Relaxed structures from a DFT study of a regular Zn-O bond near the interface of amorphous HfO2 on amorphous InGaZn4O7

They can include metastable forms and reference structures, such as a clean host or a free molecule. Learned potentials proposed many of the starting structures, and made any amorphous part.

A reaction's end (Ga11H2Hf40In11O157Zn44), relaxed in r2SCAN:
265
Lattice="11 0 0 0 11 0 0 0 26.5684" pbc="T T T"
H 8.617 5.114 0.113
O 4.391 8.605 0.139
H 8.882 4.556 0.549
O 10.922 7.096 0.552
O 2.954 6.471 0.659
In 1.449 2.531 0.837
O 6.752 8.982 0.944
O 9.717 9.493 0.884
Zn 7.303 7.13 1.132
Zn 0.152 10.786 1.059
O 6.167 5.543 1.319
Zn 5.893 1.794 1.44
Zn 2.865 8.365 1.446
O 1.275 4.49 1.482
O 1.862 9.961 1.474
O 5.157 10.985 1.524
In 7.99 10.511 1.593
O 10.847 1.574 2.032
Zn 4.42 6.015 1.974
Zn 3.314 0.07 2.146
Zn 10.153 7.917 2.18
O 7.79 1.44 2.322
O 2.613 1.869 2.47
Zn 5.518 9.165 2.533
O 5.397 3.241 2.595
O 8.893 4.106 2.732
Zn 6.913 4.377 2.716
Ga 9.291 2.341 2.809
O 8.412 7.253 2.792
O 4.235 7.802 2.881
Zn 1.462 5.181 3.227
O 3.445 5.423 3.618
O 7.044 9.967 3.594
Zn 0.984 1.842 3.715
In 3.725 3.217 3.74
O 0.105 6.513 3.659
O 10.253 9.178 3.915
O 3.993 10.584 4.003
In 9.035 5.721 4.144
Zn 5.789 0.256 4.385
O 1.711 3.528 4.449
O 9.962 1.87 4.539
Zn 8.205 8.702 4.468
O 7.075 4.899 4.637
Ga 3.62 7.052 4.606
O 2.189 8.359 4.579
Zn 10.148 10.935 4.737
Ga 0.401 7.963 4.771
O 5.021 2.07 5.04
O 1.276 0.304 5.093
Ga 2.744 10.037 5.168
Zn 6.358 3.374 5.482
O 8.272 7.209 5.684
O 5.047 7.392 5.719
Zn 1.046 4.698 5.924
O 10.046 4.969 5.877
Zn 9.563 3.075 6.118
Zn 6.522 6.156 6.113
O 8.893 10.392 6.116
O 2.378 6.101 6.272
O 6.01 10.856 6.386
Ga 1.185 1.363 6.641
O 0.091 7.945 6.578
O 7.767 2.43 6.735
Zn 5.367 8.996 6.749
Zn 4.676 1.309 6.775
Ga 7.691 0.511 6.941
O 0.463 3.007 6.934
O 5.347 4.513 6.886
O 3.302 9.507 6.885
In 9.466 6.588 7.338
O 2.852 1.145 7.404
Zn 10.205 9.575 7.38
Zn 3.708 5.311 7.485
Zn 1.991 7.673 7.551
O 0.098 0.317 7.706
O 7.627 5.54 7.977
In 6.585 3.664 8.421
O 6.351 8.355 8.352
O 5.236 2.028 8.507
Ga 2.668 10.473 8.467
Zn 0.647 3.897 8.726
O 10.69 5.581 8.738
O 7.706 0.283 8.755
O 3.495 6.913 8.847
O 9.407 8.399 8.759
O 1.458 9.105 8.831
O 2.609 4.16 8.888
Zn 3.321 2.371 9.21
Ga 0.24 0.94 9.444
Zn 4.638 8.371 9.457
Zn 5.75 0.558 9.632
In 6.738 6.473 9.615
O 4.2 10.265 9.594
O 2.044 0.79 9.834
O 10.675 2.612 9.817
In 7.713 9.356 9.805
O 5.349 4.905 10.031
In 10.958 8.956 10.321
Zn 8.274 1.367 10.431
O 7.373 3.132 10.407
O 10.108 10.891 10.389
In 3.293 5.524 10.451
Ga 10.286 5.929 10.472
O 8.434 6.133 10.882
O 6.055 8.01 10.864
O 4.08 2.109 11.039
O 0.55 7.119 11.074
O 6.909 10.997 11.101
Zn 5.578 3.367 11.365
O 8.944 8.877 11.504
In 3.328 10.996 11.53
Zn 8.417 4.28 11.64
O 10.418 4.562 11.726
Zn 10.769 2.638 11.778
O 1.585 9.801 11.919
O 2.288 4.604 12.074
O 3.716 6.901 12.093
Zn 2.072 7.964 12.178
O 9.082 1.61 12.297
Zn 9.415 10.638 12.252
Zn 2.744 2.677 12.394
Zn 8.305 7.397 12.553
Ga 5.169 7.958 12.585
O 4.712 9.75 12.585
Zn 6.38 10.789 12.949
O 1.019 1.829 12.968
Zn 0.565 5.456 13.072
O 5.142 4.021 13.164
O 6.553 7.029 13.418
O 3.709 0.949 13.456
O 8.178 4.111 13.561
Zn 3.482 5.129 13.613
Zn 1.048 10.873 13.692
O 6.539 1.624 13.785
O 1.395 7.122 13.778
Ga 8.271 2.28 13.871
O 9.556 6.668 13.879
O 10.213 9.977 13.878
Zn 6.479 5.091 13.981
Zn 10.75 8.127 14.333
O 7.169 9.591 14.28
O 2.949 3.216 14.39
O 10.933 4.273 14.632
Zn 4.078 10.27 14.6
Hf 4.803 2.244 14.678
O 4.523 8.211 14.714
O 2.186 9.727 14.877
Hf 1.137 2.698 14.987
O 9.322 1.529 15.182
Hf 9.28 5.261 15.34
O 3.11 5.76 15.437
Hf 2.584 7.718 15.421
Hf 8.747 10.327 15.373
Hf 6.512 7.846 15.53
O 0.986 0.859 15.599
O 7.264 5.895 15.612
O 4.762 0.691 16.015
O 5.103 3.77 16.037
O 8.471 8.346 16.112
O 8.198 3.757 16.227
O 0.65 7.941 16.156
O 7.533 0.466 16.537
O 10.252 9.998 16.624
O 1.838 3.315 16.81
Hf 1.313 10.277 16.866
O 5.378 6.568 17.015
O 5.875 9.104 17.009
Hf 3.388 4.639 17.125
O 9.818 6.022 17.119
Hf 8.732 2.066 17.225
O 2.906 8.775 17.187
Hf 6.604 4.712 17.378
Hf 10.102 8.026 17.467
Hf 5.843 0.072 17.664
O 1.946 0.694 18.085
O 10.25 3.513 18.064
Hf 4.471 7.921 18.193
O 10.156 1.027 18.292
O 7.241 2.857 18.329
O 2.973 6.228 18.323
Hf 0.907 2.3 18.518
O 4.887 4.266 18.502
O 0.34 9.378 18.643
O 7.687 5.806 18.741
O 8.753 8.652 18.919
O 7.493 0.281 19.002
O 4.727 9.876 18.967
O 5.084 1.485 19.204
O 2.312 3.795 19.225
Hf 9.569 5.104 19.189
O 0.272 6.822 19.314
Hf 9.358 10.597 19.565
O 5.633 7.413 19.835
Hf 4.186 3.221 20.089
Hf 1.833 5.66 20.095
Hf 7.207 1.979 20.316
Hf 7.66 7.681 20.303
O 8.648 3.626 20.375
Hf 1.068 8.762 20.377
O 0.624 1.986 20.517
O 2.744 7.557 20.63
O 2.389 10.302 20.572
Hf 4.348 10.962 20.557
O 10.942 4.663 20.745
O 8.982 1.11 20.843
O 8.964 6.386 20.959
O 5.894 3.4 21.11
O 10.874 10.331 21.052
O 3.327 1.66 21.185
O 3.572 4.992 21.199
O 8.346 9.505 21.283
O 6.156 0.511 21.429
Hf 10.005 2.733 21.575
Hf 4.686 7.358 21.672
Hf 1.575 0.71 21.845
O 4.702 9.43 21.887
O 10.961 7.968 22.059
O 6.702 7.98 22.168
O 1.401 5.92 22.324
Hf 10.21 5.889 22.491
O 5.754 5.868 22.643
O 7.866 2.522 22.661
Hf 6.576 10.035 22.721
Hf 9.883 9.851 22.843
O 10.828 1.137 22.947
O 1.726 3.224 22.94
Hf 6.538 4.045 22.979
O 1.625 9.71 23.02
Hf 2.945 4.651 23.144
O 10.3 3.932 23.211
O 3.575 7.289 23.37
O 8.278 5.463 23.493
Hf 1.544 7.696 23.461
O 4.613 3.459 23.62
O 8.278 10.862 23.561
O 2.353 0.978 23.793
O 8.857 8.228 23.759
Hf 7.105 7.073 24.091
O 5.73 0.575 24.231
Hf 0.552 2.447 24.486
O 10.964 6.707 24.489
O 6.044 8.878 24.512
Hf 7.758 1.488 24.654
O 10.762 9.683 24.748
Hf 4.065 1.868 24.857
Zn 9.141 4.108 24.909
O 2.476 5.664 24.859
O 7.133 3.524 24.953
Hf 1.834 10.415 25.018
O 9.541 2.099 25.122
O 5.601 6.095 25.258
O 2.131 8.391 25.295
Hf 3.919 7.153 25.471
O 2.417 2.888 25.583
Hf 9.849 8.103 25.644
O 0.06 4.074 25.731
O 3.664 0.007 25.763
O 8.143 7.093 25.925
O 0.814 0.875 26.061
Hf 5.559 10.173 26.072
O 7.29 0.377 26.32
Zn 5.891 4.381 26.266
O 5.093 2.589 26.395
Hf 1.103 5.65 26.4

A reaction's end (Ga11H2Hf40In11O157Zn44), relaxed in r2SCAN:
265
Lattice="11 0 0 0 11 0 0 0 26.5684" pbc="T T T"
O 4.353 8.651 0.096
O 10.936 7.116 0.575
In 2.076 2.57 0.674
O 2.925 6.506 0.653
H 6.947 2.89 0.797
O 9.801 9.55 0.931
O 6.687 8.945 0.994
Zn 0.217 10.922 1.055
Zn 7.321 7.101 1.171
Zn 5.568 2.017 1.305
O 1.409 4.413 1.359
O 6.164 5.53 1.389
Zn 2.839 8.386 1.432
O 5.25 0.109 1.482
H 7.805 1.968 1.522
O 1.879 10.004 1.556
In 7.996 10.444 1.553
O 0.166 1.667 2.022
Zn 4.418 6.07 1.956
Zn 3.406 0.025 2.15
O 8.279 1.422 2.215
Zn 10.21 7.979 2.202
O 2.892 1.893 2.482
Zn 5.549 9.177 2.631
O 9.04 4.163 2.696
Zn 7.043 4.316 2.668
Ga 9.692 2.486 2.789
O 8.458 7.311 2.801
O 5.549 3.155 2.855
O 4.233 7.827 2.87
Zn 1.497 5.141 3.119
O 3.465 5.444 3.598
O 0.184 6.51 3.636
O 7.115 10.061 3.58
Zn 1.248 1.778 3.654
In 3.816 3.291 3.875
O 10.324 9.191 3.945
O 4.11 10.508 3.982
In 9.088 5.766 4.132
Zn 5.835 0.32 4.415
O 1.762 3.539 4.414
O 10.077 1.893 4.543
Zn 8.273 8.781 4.512
O 7.175 4.875 4.626
Ga 3.647 7.049 4.611
O 2.242 8.368 4.608
Zn 10.232 10.972 4.716
Ga 0.463 7.95 4.772
O 1.404 0.326 5.085
O 5.035 2.042 5.158
Ga 2.837 10.033 5.171
Zn 6.424 3.349 5.446
O 8.309 7.237 5.681
O 5.106 7.392 5.683
Zn 1.089 4.713 5.887
O 10.096 4.989 5.862
Zn 9.62 3.09 6.099
Zn 6.571 6.138 6.077
O 8.957 10.395 6.088
O 2.44 6.098 6.26
O 6.085 10.83 6.395
Ga 1.24 1.381 6.633
O 0.139 7.925 6.577
O 7.829 2.421 6.728
Zn 5.428 8.974 6.745
Ga 7.759 0.505 6.945
Zn 4.735 1.241 6.86
O 0.528 3.029 6.92
O 5.391 4.512 6.861
O 3.387 9.535 6.892
In 9.499 6.588 7.332
O 2.888 1.154 7.443
Zn 10.27 9.571 7.366
Zn 3.756 5.301 7.492
Zn 2.021 7.652 7.561
O 0.131 0.335 7.681
O 7.665 5.533 7.97
In 6.629 3.658 8.402
O 6.39 8.344 8.356
Ga 2.707 10.474 8.475
O 5.282 2.027 8.55
Zn 0.685 3.9 8.716
O 10.722 5.578 8.729
O 9.448 8.409 8.746
O 7.751 0.279 8.758
O 3.526 6.915 8.844
O 1.482 9.114 8.805
O 2.649 4.163 8.892
Zn 3.346 2.37 9.225
Ga 0.267 0.939 9.431
Zn 4.673 8.372 9.459
In 6.766 6.467 9.605
O 4.231 10.264 9.61
Zn 5.781 0.56 9.679
O 10.71 2.612 9.807
In 7.753 9.353 9.8
O 2.064 0.779 9.85
O 5.377 4.903 10.025
In 10.991 8.961 10.316
Zn 8.311 1.363 10.429
O 7.399 3.126 10.402
O 10.137 10.896 10.389
In 3.323 5.525 10.456
Ga 10.316 5.923 10.463
O 8.464 6.131 10.87
O 6.087 8.005 10.862
O 0.586 7.115 11.044
O 4.102 2.101 11.052
O 6.954 10.984 11.116
Zn 5.6 3.367 11.361
O 8.983 8.872 11.499
In 3.338 10.989 11.543
Zn 8.442 4.276 11.627
O 10.44 4.555 11.717
Zn 10.788 2.628 11.77
O 1.595 9.787 11.915
O 2.308 4.601 12.075
O 3.738 6.905 12.087
Zn 2.086 7.95 12.167
O 9.103 1.602 12.302
Zn 9.437 10.631 12.262
Zn 2.755 2.67 12.392
Zn 8.323 7.394 12.536
Ga 5.191 7.959 12.579
O 4.738 9.751 12.584
O 1.032 1.808 12.964
Zn 6.402 10.783 12.964
Zn 0.579 5.436 13.072
O 5.149 4.016 13.167
O 6.577 7.037 13.412
O 3.715 0.935 13.472
O 8.178 4.099 13.544
Zn 3.483 5.104 13.637
Zn 1.049 10.861 13.696
O 6.54 1.619 13.793
O 1.401 7.106 13.759
Ga 8.274 2.267 13.869
O 9.562 6.65 13.862
O 10.219 9.962 13.899
Zn 6.484 5.1 13.955
Zn 10.751 8.104 14.339
O 7.184 9.592 14.307
O 2.952 3.204 14.38
O 10.928 4.244 14.618
Zn 4.089 10.262 14.604
Hf 4.803 2.24 14.691
O 4.54 8.205 14.706
O 2.188 9.722 14.868
Hf 1.14 2.678 14.983
O 9.308 1.51 15.19
Hf 9.262 5.233 15.305
Hf 2.596 7.707 15.392
Hf 8.769 10.299 15.417
O 3.097 5.748 15.46
Hf 6.532 7.847 15.536
O 0.974 0.848 15.622
O 7.247 5.885 15.601
O 4.768 0.683 16.024
O 5.076 3.764 16.059
O 0.663 7.9 16.142
O 8.484 8.32 16.126
O 8.159 3.739 16.2
O 7.548 0.429 16.588
O 10.276 9.949 16.674
O 1.839 3.299 16.799
Hf 1.328 10.236 16.868
O 5.367 6.553 17.018
O 5.888 9.088 17.037
O 9.783 5.98 17.076
Hf 8.72 2.07 17.217
Hf 3.358 4.654 17.171
O 2.93 8.753 17.15
Hf 6.58 4.704 17.363
Hf 10.151 7.956 17.5
Hf 5.827 0.061 17.685
O 10.227 3.484 18.039
O 1.938 0.653 18.101
Hf 4.473 7.915 18.187
O 10.118 0.99 18.289
O 7.227 2.85 18.326
O 2.962 6.246 18.399
Hf 0.885 2.264 18.483
O 4.872 4.277 18.517
O 0.47 9.249 18.643
O 7.676 5.83 18.738
O 8.79 8.628 18.936
O 4.683 9.879 18.981
O 7.432 0.253 19.061
O 5.08 1.484 19.228
O 2.275 3.801 19.192
Hf 9.569 5.092 19.163
O 0.162 6.666 19.22
Hf 9.295 10.601 19.584
O 5.576 7.38 19.855
Hf 4.141 3.24 20.103
Hf 1.764 5.625 20.137
Hf 7.174 1.99 20.33
Hf 7.63 7.615 20.253
O 8.63 3.615 20.372
O 0.551 1.951 20.455
Hf 1.081 8.834 20.456
Hf 4.346 10.984 20.583
O 2.388 10.331 20.68
O 10.903 4.635 20.759
O 2.639 7.502 20.789
O 8.944 1.122 20.864
O 8.914 6.343 20.974
O 10.817 10.345 21.043
O 5.871 3.436 21.091
O 3.297 1.691 21.151
O 3.425 4.854 21.304
O 8.295 9.484 21.271
O 6.129 0.535 21.496
Hf 9.992 2.757 21.561
Hf 4.657 7.339 21.719
O 4.762 9.404 21.841
Hf 1.528 0.81 21.867
O 10.939 7.908 22.032
O 6.72 7.881 22.155
O 1.315 5.811 22.398
Hf 10.124 5.909 22.529
Hf 6.673 9.931 22.609
O 7.809 2.551 22.691
O 1.429 2.969 22.729
O 5.651 5.873 22.74
Hf 9.939 9.872 22.905
O 10.762 1.069 23.038
Hf 6.42 4.046 22.976
O 1.379 9.694 23.031
O 10.169 3.94 23.232
Hf 2.663 4.389 23.223
O 3.594 7.503 23.429
Hf 1.548 7.634 23.447
O 4.487 3.412 23.535
O 8.193 5.477 23.544
O 8.262 10.883 23.514
O 2.56 0.825 23.683
O 8.85 8.263 23.793
Hf 7.07 7.098 24.169
O 5.679 0.73 24.383
Hf 0.282 2.525 24.539
O 10.923 6.773 24.492
O 6.108 8.966 24.476
Hf 7.698 1.463 24.618
Hf 4.009 1.814 24.76
O 2.389 5.764 24.783
O 6.912 3.484 24.949
O 10.677 9.818 24.87
Zn 8.944 4.189 24.954
Hf 1.785 10.426 24.98
O 2.209 3.143 25.129
O 9.396 2.169 25.264
O 2.044 8.434 25.298
O 5.586 6.15 25.352
Hf 3.878 7.169 25.475
O 10.803 4.243 25.712
Hf 9.852 8.143 25.681
O 3.6 0.045 25.836
O 0.937 1.032 26.035
O 8.166 7.084 25.969
Hf 5.537 10.202 26.091
O 7.359 0.261 26.268
Zn 5.866 4.351 26.368
Hf 1.035 5.655 26.364
O 4.335 2.8 26.539

A reaction's end (Ga11H2Hf40In11O157Zn44), relaxed in HSE06:
265
Lattice="11 0 0 0 11 0 0 0 26.5684" pbc="T T T"
H 8.634 5.122 0.12
O 4.401 8.612 0.108
H 8.897 4.555 0.545
O 10.928 7.101 0.545
O 2.955 6.484 0.636
In 1.46 2.538 0.835
O 6.763 8.988 0.924
O 9.72 9.501 0.889
Zn 7.307 7.128 1.119
Zn 0.161 10.798 1.051
O 6.16 5.546 1.314
Zn 5.892 1.798 1.426
Zn 2.866 8.384 1.391
O 1.292 4.496 1.465
O 1.866 9.975 1.481
O 5.149 10.989 1.502
In 7.991 10.515 1.565
O 10.861 1.595 2.022
Zn 4.408 6.025 1.952
Zn 3.313 0.087 2.159
Zn 10.161 7.914 2.183
O 7.812 1.434 2.288
O 2.615 1.888 2.468
Zn 5.528 9.193 2.5
O 5.389 3.235 2.596
O 8.883 4.103 2.738
Zn 6.899 4.382 2.718
Ga 9.296 2.344 2.791
O 8.42 7.239 2.789
O 4.241 7.829 2.841
Zn 1.469 5.185 3.216
O 3.451 5.451 3.621
O 7.051 9.969 3.578
Zn 0.986 1.857 3.718
In 3.727 3.226 3.738
O 0.105 6.506 3.672
O 10.264 9.166 3.928
O 3.986 10.58 4.009
In 9.029 5.708 4.145
Zn 5.78 0.239 4.404
O 1.724 3.543 4.44
Zn 8.206 8.667 4.417
O 9.964 1.868 4.516
Ga 3.665 7.106 4.541
O 7.068 4.894 4.635
O 2.197 8.349 4.612
Zn 10.144 10.932 4.737
Ga 0.405 7.946 4.785
O 5.003 2.088 5.047
O 1.283 0.313 5.102
Ga 2.74 10.04 5.179
Zn 6.35 3.38 5.51
O 8.268 7.198 5.678
O 5.048 7.412 5.696
Zn 1.025 4.677 5.933
O 10.023 4.957 5.873
Zn 9.557 3.058 6.108
Zn 6.511 6.158 6.101
O 8.901 10.433 6.131
O 2.318 6.061 6.358
O 6.013 10.867 6.389
O 0.061 7.935 6.581
Ga 1.187 1.348 6.66
O 7.761 2.433 6.747
Zn 4.667 1.316 6.781
Zn 5.353 9.001 6.773
O 0.449 2.983 6.937
O 5.353 4.529 6.911
O 3.319 9.546 6.889
Ga 7.683 0.522 6.956
In 9.452 6.571 7.332
O 2.85 1.151 7.425
Zn 10.176 9.568 7.373
Zn 3.69 5.294 7.508
Zn 1.946 7.609 7.6
O 0.137 0.278 7.728
O 7.626 5.539 8.004
In 6.576 3.674 8.44
O 6.338 8.352 8.373
O 5.246 2.033 8.511
Ga 2.665 10.458 8.477
Zn 0.643 3.893 8.732
O 10.675 5.579 8.74
O 7.701 0.269 8.762
O 9.39 8.393 8.759
O 1.474 9.073 8.849
O 2.606 4.144 8.931
O 3.5 6.893 8.884
Zn 3.322 2.354 9.222
Ga 0.255 0.921 9.457
Zn 4.631 8.359 9.489
Zn 5.742 0.543 9.625
In 6.738 6.469 9.628
O 4.195 10.256 9.608
O 2.052 0.765 9.845
O 10.695 2.589 9.822
In 7.702 9.35 9.81
O 5.36 4.903 10.048
In 10.938 8.942 10.293
Zn 8.258 1.361 10.44
O 7.37 3.129 10.41
O 10.126 10.871 10.395
In 3.313 5.509 10.472
Ga 10.273 5.928 10.471
O 8.429 6.124 10.889
O 6.065 7.996 10.874
O 4.08 2.091 11.05
O 0.514 7.133 11.078
O 6.907 10.988 11.098
Zn 5.574 3.351 11.375
O 8.931 8.87 11.492
In 3.333 10.985 11.542
Zn 8.425 4.274 11.641
O 10.424 4.56 11.716
Zn 10.766 2.631 11.78
O 1.6 9.812 11.94
O 2.305 4.609 12.092
O 3.711 6.924 12.072
Zn 2.053 7.962 12.172
Zn 9.422 10.621 12.245
O 9.081 1.602 12.297
Zn 2.751 2.675 12.407
Zn 8.302 7.393 12.555
Ga 5.164 7.955 12.588
O 4.714 9.745 12.593
Zn 6.372 10.79 12.948
O 1.023 1.839 12.977
Zn 0.553 5.456 13.081
O 5.145 4.018 13.177
O 6.544 7.033 13.429
O 3.723 0.945 13.461
O 8.18 4.104 13.563
Zn 3.48 5.108 13.64
Zn 1.047 10.867 13.698
O 6.541 1.623 13.786
O 1.393 7.125 13.781
Ga 8.269 2.276 13.866
O 9.553 6.662 13.887
O 10.204 9.976 13.882
Zn 6.49 5.09 13.984
Zn 10.746 8.125 14.34
O 7.171 9.596 14.287
O 2.954 3.202 14.408
O 10.928 4.269 14.64
Zn 4.073 10.268 14.613
Hf 4.807 2.241 14.684
O 4.516 8.206 14.723
O 2.185 9.729 14.9
Hf 1.133 2.693 14.988
O 9.303 1.531 15.186
Hf 9.279 5.262 15.354
Hf 2.577 7.718 15.425
Hf 8.743 10.331 15.38
O 3.1 5.761 15.452
Hf 6.511 7.85 15.53
O 0.973 0.86 15.599
O 7.269 5.898 15.618
O 4.771 0.694 16.02
O 5.1 3.773 16.043
O 8.474 8.349 16.112
O 8.193 3.766 16.237
O 0.646 7.948 16.161
O 7.537 0.466 16.551
O 10.249 9.998 16.625
O 1.825 3.313 16.81
Hf 1.307 10.277 16.868
O 5.388 6.572 17.017
O 5.873 9.105 17.007
Hf 3.382 4.629 17.131
O 9.822 6.029 17.133
Hf 8.729 2.072 17.227
O 2.902 8.765 17.194
Hf 6.596 4.715 17.378
Hf 10.096 8.037 17.466
Hf 5.847 0.071 17.667
O 1.937 0.698 18.079
O 10.246 3.51 18.058
Hf 4.478 7.925 18.186
O 10.148 1.032 18.294
O 7.239 2.856 18.329
O 2.981 6.222 18.324
Hf 0.902 2.301 18.514
O 4.883 4.259 18.5
O 0.327 9.389 18.643
O 7.683 5.806 18.747
O 8.751 8.655 18.919
O 7.492 0.28 19.009
O 4.731 9.876 18.964
O 5.084 1.479 19.206
O 2.319 3.794 19.208
Hf 9.554 5.091 19.193
O 0.305 6.854 19.339
Hf 9.358 10.599 19.566
O 5.638 7.422 19.834
Hf 4.183 3.216 20.086
Hf 1.848 5.667 20.085
Hf 7.204 1.974 20.315
Hf 7.664 7.677 20.296
O 8.65 3.62 20.371
Hf 1.065 8.753 20.368
O 0.624 1.987 20.515
O 2.753 7.556 20.63
O 2.393 10.294 20.572
Hf 4.349 10.959 20.553
O 10.943 4.666 20.73
O 8.982 1.109 20.841
O 8.978 6.386 20.941
O 10.876 10.325 21.048
O 5.892 3.397 21.103
O 3.324 1.652 21.175
O 3.565 4.977 21.191
O 8.352 9.503 21.281
O 6.152 0.508 21.425
Hf 10.006 2.724 21.571
Hf 4.693 7.374 21.667
Hf 1.574 0.702 21.834
O 4.713 9.433 21.886
O 10.963 7.972 22.062
O 6.71 7.979 22.158
O 1.402 5.927 22.316
Hf 10.223 5.883 22.468
O 5.751 5.876 22.637
O 7.86 2.524 22.65
Hf 6.59 10.034 22.71
Hf 9.886 9.848 22.839
O 10.836 1.144 22.937
O 1.734 3.241 22.956
Hf 6.538 4.054 22.963
O 1.621 9.715 23.014
Hf 2.95 4.664 23.136
O 10.302 3.936 23.193
O 3.57 7.285 23.357
O 8.28 5.474 23.467
Hf 1.54 7.7 23.457
O 4.614 3.472 23.616
O 8.284 10.867 23.552
O 2.353 0.985 23.78
O 8.855 8.244 23.765
Hf 7.115 7.077 24.084
O 5.739 0.583 24.224
Hf 0.557 2.451 24.482
O 10.967 6.714 24.484
O 6.055 8.885 24.492
Hf 7.759 1.494 24.636
O 10.772 9.677 24.743
Hf 4.065 1.876 24.847
O 7.14 3.533 24.931
Zn 9.144 4.109 24.887
O 2.476 5.674 24.851
Hf 1.839 10.425 25
O 9.541 2.108 25.104
O 5.605 6.109 25.247
O 2.142 8.402 25.28
Hf 3.921 7.158 25.45
O 2.421 2.882 25.59
Hf 9.854 8.105 25.639
O 3.671 0.011 25.735
O 0.065 4.078 25.719
O 8.156 7.082 25.915
O 0.821 0.881 26.049
Hf 5.566 10.182 26.052
Zn 5.899 4.389 26.247
O 7.294 0.379 26.302
O 5.104 2.594 26.375
Hf 1.103 5.652 26.386
